Relaxed structures from a DFT study of Ga on Zn's site next to interstitial O in InGaZnO4 (P2/m)

They can include metastable forms and reference structures, such as a clean host or a free molecule. Learned potentials proposed many of the starting structures, and made any amorphous part.

A periodic cell (Ga25In24O97Zn23, charge +1), relaxed in HSE06:
169
Lattice="-9.4983 3.2922 -8.6329 -2.0037 -9.8765 8.6329 -7.7547 6.5843 8.6329" pbc="T T T"
O -11.464 4.945 -5.45
O -8.579 3.28 -5.312
In -10.524 -0.007 -4.365
In -10.515 3.294 -4.366
In -7.65 1.616 -4.276
O -6.635 -0.05 -3.361
O -9.642 1.642 -3.265
O -12.395 3.276 -3.304
O -9.558 -1.648 -3.222
Zn -6.704 -0.066 -1.367
Zn -12.448 -0.009 -1.353
O -7.72 1.623 -1.373
Ga -6.721 3.228 -1.402
Ga -9.561 -1.662 -1.284
Ga -9.575 1.621 -1.326
Ga -3.837 1.651 -1.255
Zn -12.421 3.28 -1.314
Ga -9.512 4.913 -1.27
Zn -12.41 6.579 -1.289
Ga -15.295 8.235 -1.194
O -10.466 -0.017 -1.076
O -10.475 -3.295 -1.043
O -7.728 -1.689 -0.956
O -4.74 0.01 -1.035
O -10.431 3.28 -1.021
O -13.452 1.639 -0.92
O -13.441 4.928 -0.918
O -6.878 2.752 0.538
O -9.548 -4.942 0.935
O -9.55 -1.66 0.932
O -3.819 -1.63 0.92
O -9.521 1.583 0.872
O -3.805 1.664 0.926
O -15.277 4.934 0.924
O -9.476 4.945 0.922
O -15.288 8.233 0.921
O -12.545 -3.288 1.042
O -6.827 -0.088 1.005
O -12.522 -0.001 1.032
O -1.038 0.009 1.034
O -12.496 3.281 1.035
O -12.525 6.583 1.045
O -6.797 -3.326 1.062
Ga -7.707 -4.961 1.244
Ga -13.416 -1.631 1.246
Ga -1.971 -1.636 1.221
Ga -13.433 1.646 1.229
Ga -13.426 4.923 1.228
Zn -10.558 -6.588 1.335
Zn -10.57 -3.3 1.316
Zn -4.821 -3.288 1.319
Ga -7.723 -1.722 1.254
Zn -10.576 -0.033 1.321
Zn -4.834 0.014 1.332
Zn -10.509 3.272 1.317
Zn -16.31 6.583 1.317
Ga -7.799 1.405 1.442
O -6.472 3.803 1.389
O -7.718 -4.953 3.197
O -13.455 -1.642 3.195
O -7.704 -1.636 3.205
O -1.983 -1.638 3.153
O -13.44 1.638 3.174
O -13.436 4.92 3.163
O -13.472 8.235 3.198
O -10.61 -3.282 3.306
O -4.869 -3.291 3.306
O -10.582 0.022 3.315
O -4.876 0.022 3.324
O -7.684 1.667 3.255
O -16.364 3.277 3.291
O -10.567 3.295 3.312
O -7.735 5.019 3.329
O -16.362 6.577 3.294
O -10.593 6.579 3.313
O -4.812 3.287 3.433
In -6.746 -6.588 4.286
In -9.638 -4.927 4.298
In -3.888 -4.935 4.313
In -12.502 -3.29 4.312
In -6.761 -3.297 4.315
In -9.628 -1.641 4.321
In -3.886 -1.647 4.299
In -12.496 0.003 4.309
In -15.374 1.642 4.292
In -12.498 3.289 4.289
In -15.382 4.919 4.277
In -12.505 6.579 4.286
In -15.359 -1.631 4.393
In -6.739 -0.017 4.396
In -3.865 1.634 4.391
In -9.645 1.657 4.388
In -6.734 3.32 4.403
In -9.651 4.954 4.4
O -8.643 -6.578 5.343
O -2.905 -6.575 5.315
O -8.659 -3.295 5.318
O -2.913 -3.291 5.298
O -14.389 0.021 5.33
O -8.652 0.004 5.339
O -14.4 3.281 5.29
O -5.824 -8.227 5.438
O -11.556 -4.952 5.426
O -5.82 -4.944 5.435
O -14.364 -3.292 5.363
O -11.557 -1.642 5.435
O -11.569 1.654 5.447
O -8.646 3.298 5.358
O -11.574 4.936 5.45
O -5.797 -1.663 5.46
O -5.807 1.644 5.485
O -17.288 1.672 5.458
Zn -2.953 -6.583 7.295
Zn -8.696 -3.295 7.31
Zn -14.44 -0.003 7.319
Zn -8.696 0.002 7.329
Zn -14.453 3.267 7.271
Ga -5.818 -4.93 7.377
Ga -5.8 -1.655 7.408
Ga -11.548 -1.647 7.378
Ga -17.306 1.65 7.406
Ga -11.569 1.65 7.398
Ga -5.797 1.643 7.431
Zn -8.695 3.301 7.35
Ga -11.582 4.943 7.4
Zn -8.708 6.605 7.351
O -6.819 -6.571 7.522
O -9.642 -5.047 7.584
O -12.415 -3.318 7.607
O -6.725 -3.294 7.601
O -18.221 0.008 7.593
O -12.463 -0.007 7.594
O -6.711 -0.009 7.6
O -12.485 3.293 7.593
O -6.711 3.292 7.608
O -4.003 -8.207 7.716
O -3.974 -4.942 7.672
O -15.447 -1.652 7.715
O -9.714 -1.649 7.685
O -15.465 1.635 7.717
O -9.725 1.651 7.695
O -9.736 4.949 7.709
O -5.745 -4.906 9.539
O -5.783 -1.653 9.566
O -11.543 -1.638 9.571
O -11.555 1.654 9.552
O -8.799 -3.201 9.662
O -14.543 -0.009 9.692
O -8.791 0.031 9.661
O -8.799 3.305 9.662
Ga -3.953 -8.227 9.864
Ga -15.45 -1.651 9.886
Ga -9.713 -1.579 9.899
Zn -12.566 0.006 9.948
Zn -6.807 -0.004 9.942
Ga -9.714 1.666 9.865
Zn -12.558 -3.287 9.954
Zn -6.807 -3.29 9.977
Zn -6.557 -6.541 10.141
Ga -9.748 -4.714 10.092
O -9.705 -1.638 11.841
O -9.721 1.645 11.804
O -12.604 0 11.937
O -6.873 -3.315 11.965
In -8.761 0.009 12.943
In -11.637 -1.638 12.954
In -8.751 -3.251 13.055
O -10.68 -3.251 14.007
O -7.796 -4.92 14.125

A periodic cell (Ga25In24O97Zn23, charge -1), relaxed in HSE06:
169
Lattice="-9.4983 3.2922 -8.6329 -2.0037 -9.8765 8.6329 -7.7547 6.5843 8.6329" pbc="T T T"
O -11.461 4.941 -5.435
O -8.664 3.391 -5.328
In -7.599 1.661 -4.616
In -10.493 0 -4.352
In -10.499 3.3 -4.28
O -6.682 0.033 -3.414
O -12.405 3.273 -3.295
O -9.538 -1.643 -3.235
O -9.527 1.644 -3.25
Zn -6.716 0.037 -1.439
Zn -6.713 3.281 -1.388
Ga -9.536 -1.596 -1.295
Zn -12.391 -0.061 -1.339
Ga -9.534 1.661 -1.324
Zn -12.439 3.26 -1.301
Zn -12.504 6.603 -1.295
Ga -3.787 1.612 -1.226
Ga -9.562 4.954 -1.232
O -10.45 -3.215 -1.067
O -10.435 0.028 -1.079
O -4.753 -0.009 -1.063
O -10.45 3.287 -1.068
O -7.71 -1.595 -0.952
O -13.49 4.906 -0.958
O -13.407 1.56 -0.909
O -7.715 1.65 -0.923
O -9.541 -1.615 0.938
O -3.806 -1.635 0.909
O -3.787 1.624 0.918
O -9.549 4.938 0.914
O -15.279 4.977 0.906
O -9.525 -4.866 0.999
O -1.052 -0.025 1.002
O -9.549 1.653 0.952
O -12.53 3.281 1.019
O -12.536 6.601 0.975
O -12.518 -3.317 1.055
O -6.82 -3.258 1.08
O -12.501 -0.044 1.062
O -6.807 0.017 1.089
O -6.795 3.286 1.057
Ga -13.454 4.945 1.208
Zn -16.337 6.665 1.162
Zn -10.545 -6.533 1.277
Ga -7.706 -4.908 1.268
Zn -4.846 -3.278 1.312
Ga -13.428 -1.674 1.251
Ga -7.714 -1.62 1.264
Ga -1.973 -1.647 1.272
Zn -4.836 -0.004 1.321
Ga -13.416 1.607 1.251
Ga -7.718 1.653 1.252
Zn -10.555 3.288 1.343
Zn -10.545 -3.255 1.365
Zn -10.54 0.014 1.374
O -15.225 8.316 1.472
O -13.421 4.949 3.146
O -7.678 -4.951 3.214
O -13.445 -1.657 3.2
O -7.71 -1.639 3.216
O -1.963 -1.623 3.195
O -13.39 1.634 3.199
O -7.724 1.66 3.224
O -16.363 3.302 3.223
O -7.713 4.919 3.184
O -16.41 6.551 3.224
O -13.265 8.233 3.222
O -4.845 -3.304 3.3
O -4.852 -0.013 3.307
O -10.575 3.292 3.335
O -4.86 3.275 3.315
O -10.576 6.574 3.311
O -10.604 -3.256 3.354
O -10.596 0.008 3.359
In -15.374 1.651 4.192
In -15.389 4.955 4.21
In -9.628 -4.928 4.322
In -3.864 -4.95 4.295
In -12.507 -3.291 4.346
In -6.749 -3.312 4.283
In -15.373 -1.654 4.279
In -3.864 -1.66 4.292
In -12.51 -0.005 4.342
In -6.754 -0.007 4.318
In -3.871 1.635 4.332
In -12.51 3.302 4.282
In -6.763 3.267 4.319
In -9.628 4.948 4.345
In -12.485 6.58 4.332
In -6.727 -6.593 4.376
In -9.624 -1.636 4.377
In -9.636 1.648 4.386
O -14.434 3.31 5.244
O -8.676 -6.622 5.264
O -2.872 -6.596 5.311
O -14.421 -3.274 5.345
O -8.631 -3.301 5.342
O -2.888 -3.308 5.307
O -14.446 0.008 5.304
O -5.769 -1.711 5.396
O -8.641 -0.002 5.354
O -5.756 1.614 5.422
O -17.285 1.682 5.357
O -11.608 1.665 5.434
O -8.664 3.338 5.399
O -11.588 4.931 5.43
O -5.76 -8.255 5.477
O -5.777 -4.951 5.453
O -11.564 -4.915 5.464
O -11.567 -1.638 5.464
Ga -17.349 -1.409 7.227
Zn -14.503 3.347 7.223
Zn -2.927 -6.622 7.296
Zn -8.698 -3.264 7.328
Ga -5.706 -1.851 7.296
Zn -14.5 0.02 7.305
Ga -17.271 1.789 7.287
Ga -5.784 -5.017 7.396
Ga -11.563 -1.628 7.406
Zn -8.607 0.169 7.368
Ga -5.836 1.391 7.384
Ga -11.709 1.669 7.367
Ga -8.666 3.285 7.37
Ga -11.61 4.923 7.381
Zn -8.654 6.514 7.359
O -7.556 1.847 7.467
O -6.734 -6.628 7.57
O -6.696 -3.391 7.62
O -12.489 -3.279 7.589
O -12.532 -0.004 7.562
O -18.172 0.23 7.598
O -12.577 3.321 7.594
O -9.774 4.867 7.608
O -3.946 -8.259 7.711
O -3.942 -4.975 7.707
O -9.712 -4.943 7.696
O -9.707 -1.596 7.694
O -6.554 -0.333 7.693
O -15.466 1.706 7.679
O -9.946 1.808 7.712
O -15.587 -1.603 7.75
O -7.171 4.271 7.978
O -11.563 -1.636 9.537
O -5.77 -5.005 9.571
O -14.549 0.038 9.644
O -8.825 0.037 9.627
O -11.647 1.633 9.62
O -8.801 -3.293 9.655
O -8.906 3.291 9.683
O -5.739 -1.735 9.76
Ga -9.705 -1.621 9.813
Zn -6.784 -0.032 9.843
Ga -9.788 1.656 9.832
Ga -3.944 -8.246 9.878
Ga -9.707 -4.945 9.863
Zn -6.801 -3.341 9.924
Ga -15.426 -1.616 9.908
Zn -6.826 -6.62 9.962
Zn -12.566 -3.288 9.955
Zn -12.598 -0.013 9.993
O -9.717 -1.641 11.773
O -9.73 1.64 11.801
O -6.873 -3.331 11.918
O -12.599 -0.023 11.971
In -8.771 -3.272 12.87
In -8.75 0.018 12.875
In -11.615 -1.655 12.967
O -7.823 -4.928 14.012
O -10.619 -3.297 13.97

A periodic cell (Ga25In24O97Zn23, charge +1), relaxed in DD-r2SCAN (24.7% exact exchange):
169
Lattice="-9.4467 3.2725 -8.5453 -1.9887 -9.8174 8.5453 -7.7065 6.545 8.5453" pbc="T T T"
O -11.4 4.917 -5.393
O -8.532 3.259 -5.256
In -10.465 -0.006 -4.317
In -10.455 3.275 -4.316
In -7.608 1.607 -4.221
O -6.598 -0.05 -3.316
O -12.325 3.256 -3.264
O -9.506 -1.637 -3.182
O -9.59 1.633 -3.222
O -7.677 1.616 -1.354
Ga -6.679 3.208 -1.376
Ga -9.51 -1.652 -1.26
Zn -6.666 -0.065 -1.338
Zn -12.375 -0.007 -1.329
Ga -9.522 1.613 -1.299
Zn -12.35 3.262 -1.29
Zn -12.338 6.54 -1.265
Ga -3.815 1.642 -1.231
Ga -9.461 4.885 -1.243
Ga -15.21 8.186 -1.178
O -10.407 -0.017 -1.055
O -10.415 -3.277 -1.025
O -4.713 0.011 -1.018
O -10.374 3.262 -1.006
O -7.687 -1.681 -0.942
O -13.378 1.631 -0.909
O -13.367 4.9 -0.909
O -6.812 2.725 0.543
O -9.493 -4.913 0.931
O -9.495 -1.649 0.926
O -3.796 -1.619 0.916
O -9.461 1.578 0.86
O -3.779 1.651 0.916
O -15.189 4.906 0.92
O -9.429 4.915 0.913
O -15.199 8.184 0.916
O -12.474 -3.268 1.031
O -6.757 -3.307 1.049
O -6.788 -0.088 0.989
O -12.451 0.001 1.021
O -1.032 0.008 1.025
O -12.427 3.263 1.025
O -12.456 6.545 1.034
Ga -7.661 -4.931 1.228
Ga -7.677 -1.713 1.236
Ga -13.337 -1.62 1.229
Ga -1.958 -1.626 1.207
Ga -13.356 1.638 1.213
Ga -13.349 4.895 1.214
Zn -10.499 -6.55 1.318
Zn -10.512 -3.279 1.296
Zn -4.794 -3.268 1.3
Zn -10.516 -0.029 1.299
Zn -4.809 0.015 1.312
Zn -10.454 3.253 1.299
Zn -16.217 6.545 1.301
Ga -7.751 1.396 1.424
O -6.43 3.788 1.385
O -1.97 -1.627 3.123
O -13.362 1.63 3.141
O -13.358 4.893 3.132
O -7.671 -4.921 3.165
O -13.376 -1.632 3.161
O -7.657 -1.624 3.171
O -7.638 1.658 3.223
O -13.395 8.186 3.169
O -10.548 -3.261 3.271
O -4.841 -3.27 3.272
O -10.519 0.026 3.278
O -4.848 0.024 3.288
O -16.27 3.259 3.257
O -10.505 3.275 3.277
O -7.694 4.992 3.287
O -16.266 6.54 3.263
O -10.533 6.54 3.279
O -4.78 3.267 3.397
In -6.706 -6.547 4.245
In -15.286 1.633 4.249
In -12.426 3.271 4.248
In -15.292 4.891 4.238
In -12.432 6.541 4.247
In -9.581 -4.897 4.254
In -3.865 -4.905 4.273
In -12.428 -3.27 4.272
In -6.721 -3.276 4.276
In -9.572 -1.629 4.28
In -3.862 -1.636 4.257
In -12.423 0.004 4.265
In -15.269 -1.621 4.351
In -6.699 -0.015 4.356
In -9.588 1.649 4.35
In -3.842 1.625 4.351
In -6.694 3.304 4.35
In -9.594 4.926 4.357
O -14.316 3.262 5.243
O -8.59 -6.533 5.297
O -2.887 -6.536 5.267
O -14.278 -3.271 5.315
O -8.61 -3.276 5.273
O -2.895 -3.27 5.251
O -14.304 0.023 5.281
O -8.601 0.004 5.291
O -8.593 3.281 5.308
O -5.79 -8.177 5.389
O -11.483 -4.921 5.38
O -5.784 -4.914 5.386
O -5.762 -1.653 5.409
O -11.489 -1.629 5.384
O -11.503 1.645 5.397
O -5.773 1.637 5.432
O -17.187 1.663 5.407
O -11.507 4.907 5.4
Zn -2.931 -6.544 7.232
Zn -14.366 3.246 7.209
Ga -5.782 -4.899 7.313
Zn -8.644 -3.275 7.25
Ga -11.483 -1.635 7.311
Ga -5.767 -1.644 7.341
Zn -14.353 -0.003 7.254
Zn -8.642 0.004 7.266
Ga -17.206 1.639 7.338
Ga -11.502 1.641 7.331
Zn -8.64 3.284 7.284
Ga -11.514 4.915 7.333
Zn -8.653 6.566 7.285
Ga -5.764 1.635 7.361
O -6.775 -6.53 7.455
O -9.583 -5.022 7.534
O -12.342 -3.295 7.534
O -6.685 -3.273 7.529
O -18.113 0.008 7.521
O -12.39 -0.005 7.524
O -6.67 -0.007 7.527
O -12.411 3.275 7.522
O -6.67 3.274 7.536
O -3.976 -8.158 7.638
O -3.948 -4.912 7.597
O -15.358 -1.641 7.636
O -9.659 -1.636 7.608
O -15.376 1.624 7.641
O -9.668 1.645 7.615
O -9.679 4.921 7.631
O -5.708 -4.876 9.443
O -11.473 -1.629 9.477
O -5.747 -1.643 9.472
O -11.483 1.645 9.458
O -8.746 -3.181 9.558
O -14.457 -0.01 9.594
O -8.738 0.033 9.561
O -8.745 3.287 9.565
Ga -3.924 -8.179 9.763
Zn -12.487 -3.266 9.848
Ga -15.358 -1.641 9.785
Ga -9.653 -1.568 9.792
Zn -12.492 0.007 9.841
Zn -6.767 -0.003 9.836
Ga -9.653 1.658 9.762
Zn -6.77 -3.272 9.868
Zn -6.515 -6.505 10.029
Ga -9.691 -4.688 9.972
O -9.644 -1.628 11.718
O -9.661 1.636 11.685
O -6.83 -3.296 11.84
O -12.527 0.001 11.815
In -11.566 -1.628 12.825
In -8.706 0.01 12.815
In -8.697 -3.231 12.92
O -10.613 -3.23 13.869
O -7.748 -4.89 13.984

A periodic cell (Ga25In24O97Zn23, charge -1), relaxed in DD-r2SCAN (24.7% exact exchange):
169
Lattice="-9.4467 3.2725 -8.5453 -1.9887 -9.8174 8.5453 -7.7065 6.545 8.5453" pbc="T T T"
O -11.4 4.914 -5.377
O -8.622 3.377 -5.278
In -7.561 1.653 -4.576
In -10.439 0.003 -4.3
In -10.444 3.282 -4.231
O -6.654 0.039 -3.372
O -12.338 3.257 -3.252
O -9.487 -1.631 -3.19
O -9.472 1.638 -3.209
Zn -6.682 0.043 -1.411
Zn -6.677 3.266 -1.362
Ga -9.487 -1.581 -1.264
Zn -12.321 -0.059 -1.307
Ga -9.483 1.657 -1.296
Zn -12.368 3.243 -1.275
Zn -12.43 6.565 -1.269
Ga -3.771 1.602 -1.199
Ga -9.511 4.928 -1.209
O -10.378 0.034 -1.058
O -10.394 -3.19 -1.042
O -4.734 -0.006 -1.042
O -10.393 3.272 -1.049
O -7.669 -1.581 -0.933
O -13.334 1.556 -0.893
O -7.675 1.645 -0.904
O -13.414 4.88 -0.942
O -9.488 -1.599 0.932
O -3.791 -1.622 0.912
O -9.496 1.648 0.947
O -3.767 1.615 0.916
O -15.188 4.95 0.911
O -9.495 4.912 0.914
O -9.47 -4.832 0.991
O -12.45 -3.296 1.045
O -1.05 -0.026 0.996
O -12.46 3.264 1.014
O -12.462 6.562 0.972
O -6.785 -3.235 1.073
O -12.431 -0.042 1.052
O -6.772 0.022 1.081
O -6.76 3.271 1.051
Zn -16.254 6.623 1.149
Ga -13.352 -1.663 1.237
Ga -13.338 1.6 1.237
Ga -7.676 1.647 1.242
Ga -13.374 4.918 1.199
Zn -10.488 -6.494 1.257
Ga -7.66 -4.879 1.253
Zn -4.824 -3.257 1.299
Zn -10.489 -3.23 1.346
Ga -7.67 -1.606 1.251
Ga -1.967 -1.636 1.258
Zn -4.816 0 1.309
Zn -10.498 3.273 1.329
Zn -10.483 0.02 1.358
O -15.138 8.265 1.463
O -13.343 4.922 3.121
O -7.634 -4.922 3.183
O -13.368 -1.645 3.169
O -7.669 -1.626 3.187
O -1.954 -1.611 3.168
O -13.317 1.625 3.168
O -7.684 1.652 3.197
O -16.272 3.282 3.194
O -7.672 4.893 3.159
O -16.324 6.51 3.19
O -13.185 8.185 3.191
O -4.819 -3.284 3.27
O -10.544 -3.233 3.319
O -10.536 0.012 3.329
O -4.828 -0.009 3.28
O -10.516 3.275 3.307
O -4.836 3.256 3.284
O -10.516 6.537 3.286
In -6.712 -3.29 4.245
In -15.286 -1.643 4.239
In -15.287 1.643 4.16
In -12.44 3.284 4.246
In -15.303 4.928 4.171
In -6.691 -6.552 4.339
In -9.574 -4.897 4.281
In -3.845 -4.919 4.264
In -12.436 -3.269 4.305
In -9.569 -1.623 4.341
In -3.845 -1.648 4.257
In -12.441 -0.004 4.304
In -6.717 -0.006 4.285
In -3.851 1.628 4.295
In -6.728 3.25 4.283
In -9.575 4.92 4.312
In -12.415 6.543 4.298
In -9.585 1.64 4.353
O -8.631 -6.584 5.217
O -14.354 3.293 5.202
O -2.857 -6.554 5.273
O -14.338 -3.252 5.299
O -8.582 -3.281 5.296
O -2.874 -3.285 5.266
O -14.365 0.008 5.261
O -8.591 0.003 5.313
O -17.185 1.674 5.318
O -5.729 -8.204 5.433
O -11.497 -4.883 5.415
O -5.748 -4.919 5.409
O -5.738 -1.7 5.353
O -11.502 -1.628 5.416
O -5.727 1.61 5.38
O -11.549 1.656 5.389
O -8.616 3.318 5.359
O -11.525 4.902 5.387
Zn -2.909 -6.584 7.242
Ga -5.677 -1.838 7.243
Ga -17.25 -1.396 7.168
Zn -14.415 0.017 7.247
Ga -17.169 1.785 7.236
Zn -14.419 3.33 7.167
Ga -5.755 -4.986 7.335
Zn -8.647 -3.24 7.266
Ga -11.495 -1.617 7.341
Zn -8.555 0.177 7.309
Ga -5.801 1.388 7.321
Ga -11.647 1.657 7.309
Ga -8.626 3.268 7.311
Ga -11.551 4.896 7.32
Zn -8.598 6.466 7.303
O -7.506 1.854 7.43
O -6.698 -6.588 7.504
O -12.416 -3.257 7.52
O -12.46 -0.008 7.496
O -18.062 0.234 7.535
O -12.505 3.301 7.531
O -9.729 4.838 7.543
O -3.924 -8.213 7.639
O -9.656 -4.909 7.623
O -3.924 -4.943 7.636
O -6.661 -3.37 7.554
O -9.651 -1.582 7.62
O -6.521 -0.324 7.616
O -15.372 1.696 7.611
O -9.89 1.794 7.631
O -15.501 -1.597 7.682
O -7.153 4.275 7.905
O -5.737 -4.974 9.483
O -11.491 -1.625 9.451
O -14.464 0.036 9.547
O -8.773 0.04 9.537
O -11.579 1.623 9.524
O -8.751 -3.27 9.565
O -8.863 3.27 9.589
O -5.704 -1.725 9.653
Ga -9.646 -1.608 9.719
Zn -6.746 -0.028 9.745
Ga -9.732 1.645 9.74
Ga -3.918 -8.198 9.778
Ga -9.649 -4.911 9.767
Zn -6.766 -3.32 9.823
Ga -15.334 -1.609 9.808
Zn -6.79 -6.58 9.859
Zn -12.493 -3.266 9.858
Zn -12.526 -0.016 9.893
O -9.659 -1.628 11.663
O -9.675 1.631 11.689
O -6.833 -3.308 11.8
O -12.524 -0.021 11.855
In -8.718 -3.249 12.75
In -11.546 -1.644 12.848
In -8.697 0.021 12.757
O -10.554 -3.278 13.844
O -7.775 -4.896 13.879

A periodic cell (Ga25In24O97Zn23, charge +1), relaxed in r2SCAN:
169
Lattice="-9.5138 3.2959 -8.5977 -2.0024 -9.8877 8.5977 -7.7605 6.5918 8.5977" pbc="T T T"
O -11.48 4.952 -5.428
O -8.592 3.282 -5.295
In -10.539 -0.007 -4.345
In -10.529 3.299 -4.342
In -7.663 1.618 -4.244
O -6.644 -0.053 -3.329
O -12.411 3.278 -3.275
O -9.572 -1.648 -3.199
O -9.659 1.645 -3.238
O -7.729 1.623 -1.366
Ga -6.726 3.233 -1.383
Ga -9.579 -1.665 -1.264
Zn -6.714 -0.069 -1.342
Zn -12.463 -0.007 -1.335
Ga -9.59 1.623 -1.302
Zn -12.436 3.285 -1.294
Zn -12.425 6.588 -1.267
Ga -3.844 1.655 -1.234
Ga -9.528 4.92 -1.243
Ga -15.319 8.245 -1.185
O -10.486 -0.019 -1.058
O -10.495 -3.301 -1.027
O -4.753 0.012 -1.018
O -10.45 3.285 -1.004
O -7.739 -1.696 -0.945
O -13.468 1.642 -0.913
O -13.459 4.935 -0.913
O -6.865 2.726 0.536
O -9.563 -4.948 0.935
O -9.565 -1.662 0.927
O -3.826 -1.63 0.919
O -9.533 1.586 0.862
O -3.81 1.663 0.92
O -15.299 4.942 0.923
O -9.501 4.95 0.916
O -15.31 8.243 0.921
O -12.556 -3.291 1.032
O -6.831 -0.093 0.989
O -12.534 0 1.022
O -1.034 0.01 1.026
O -12.508 3.287 1.025
O -12.538 6.593 1.034
O -6.799 -3.332 1.05
Ga -7.714 -4.967 1.232
Ga -7.731 -1.729 1.24
Ga -13.431 -1.632 1.233
Ga -1.971 -1.637 1.211
Ga -13.449 1.649 1.217
Ga -13.442 4.931 1.217
Zn -10.573 -6.597 1.323
Zn -10.586 -3.304 1.301
Zn -4.827 -3.29 1.305
Zn -10.591 -0.033 1.306
Zn -4.844 0.015 1.319
Zn -10.526 3.274 1.305
Zn -16.331 6.592 1.305
Ga -7.811 1.396 1.434
O -6.474 3.798 1.423
O -1.984 -1.638 3.139
O -13.453 4.928 3.147
O -7.726 -4.956 3.18
O -13.47 -1.643 3.178
O -7.713 -1.637 3.188
O -13.457 1.642 3.156
O -7.696 1.664 3.244
O -13.492 8.246 3.186
O -10.622 -3.283 3.284
O -4.875 -3.293 3.284
O -10.592 0.025 3.293
O -4.882 0.025 3.303
O -16.384 3.282 3.269
O -10.579 3.298 3.29
O -7.75 5.032 3.298
O -16.38 6.587 3.277
O -10.608 6.589 3.292
O -4.806 3.291 3.413
In -6.752 -6.594 4.27
In -9.649 -4.931 4.276
In -3.891 -4.939 4.297
In -12.515 -3.293 4.301
In -6.769 -3.299 4.301
In -9.639 -1.641 4.307
In -3.889 -1.647 4.283
In -12.51 0.004 4.291
In -15.393 1.645 4.275
In -12.513 3.295 4.273
In -15.4 4.925 4.262
In -12.52 6.588 4.273
In -15.375 -1.632 4.38
In -6.747 -0.015 4.384
In -3.868 1.637 4.381
In -9.655 1.661 4.378
In -6.741 3.33 4.364
In -9.66 4.962 4.379
O -8.651 -6.576 5.332
O -2.908 -6.581 5.306
O -8.671 -3.301 5.313
O -2.915 -3.293 5.289
O -14.404 0.025 5.321
O -8.663 0.003 5.332
O -14.417 3.285 5.281
O -8.651 3.306 5.343
O -5.83 -8.234 5.425
O -11.56 -4.956 5.42
O -5.824 -4.948 5.421
O -14.377 -3.294 5.358
O -5.801 -1.665 5.446
O -11.569 -1.64 5.422
O -17.307 1.676 5.442
O -11.584 1.657 5.433
O -11.587 4.943 5.435
O -5.815 1.652 5.467
Zn -2.953 -6.591 7.279
Zn -8.704 -3.295 7.297
Zn -14.455 -0.003 7.302
Zn -8.703 0.006 7.315
Zn -14.467 3.268 7.255
Zn -8.701 3.309 7.328
Zn -8.715 6.614 7.331
Ga -5.822 -4.932 7.359
Ga -5.807 -1.655 7.389
Ga -11.564 -1.646 7.362
Ga -5.806 1.649 7.407
Ga -17.329 1.65 7.385
Ga -11.584 1.655 7.379
Ga -11.597 4.951 7.38
O -6.823 -6.573 7.508
O -9.646 -5.053 7.602
O -3.972 -4.946 7.648
O -12.434 -3.319 7.587
O -6.736 -3.296 7.58
O -18.246 0.008 7.572
O -12.483 -0.004 7.576
O -6.721 -0.006 7.577
O -12.504 3.3 7.574
O -6.723 3.298 7.589
O -4.002 -8.216 7.687
O -15.465 -1.652 7.685
O -9.724 -1.647 7.659
O -15.482 1.635 7.69
O -9.733 1.658 7.664
O -9.744 4.956 7.68
O -5.752 -4.909 9.499
O -5.79 -1.653 9.527
O -11.556 -1.64 9.531
O -11.566 1.658 9.513
O -8.799 -3.205 9.61
O -14.553 -0.01 9.648
O -8.793 0.033 9.613
O -8.801 3.311 9.619
Ga -3.951 -8.236 9.821
Ga -15.466 -1.652 9.842
Ga -9.719 -1.58 9.847
Ga -9.72 1.67 9.818
Zn -12.573 -3.288 9.906
Zn -6.815 -3.292 9.927
Zn -12.579 0.007 9.898
Zn -6.813 -0.002 9.893
Ga -9.754 -4.729 10.013
Zn -6.556 -6.55 10.087
O -9.712 -1.638 11.785
O -9.729 1.647 11.753
O -6.876 -3.319 11.907
O -12.614 0.002 11.879
In -11.647 -1.638 12.903
In -8.767 0.01 12.893
In -8.759 -3.254 12.995
O -10.688 -3.253 13.959
O -7.802 -4.925 14.07
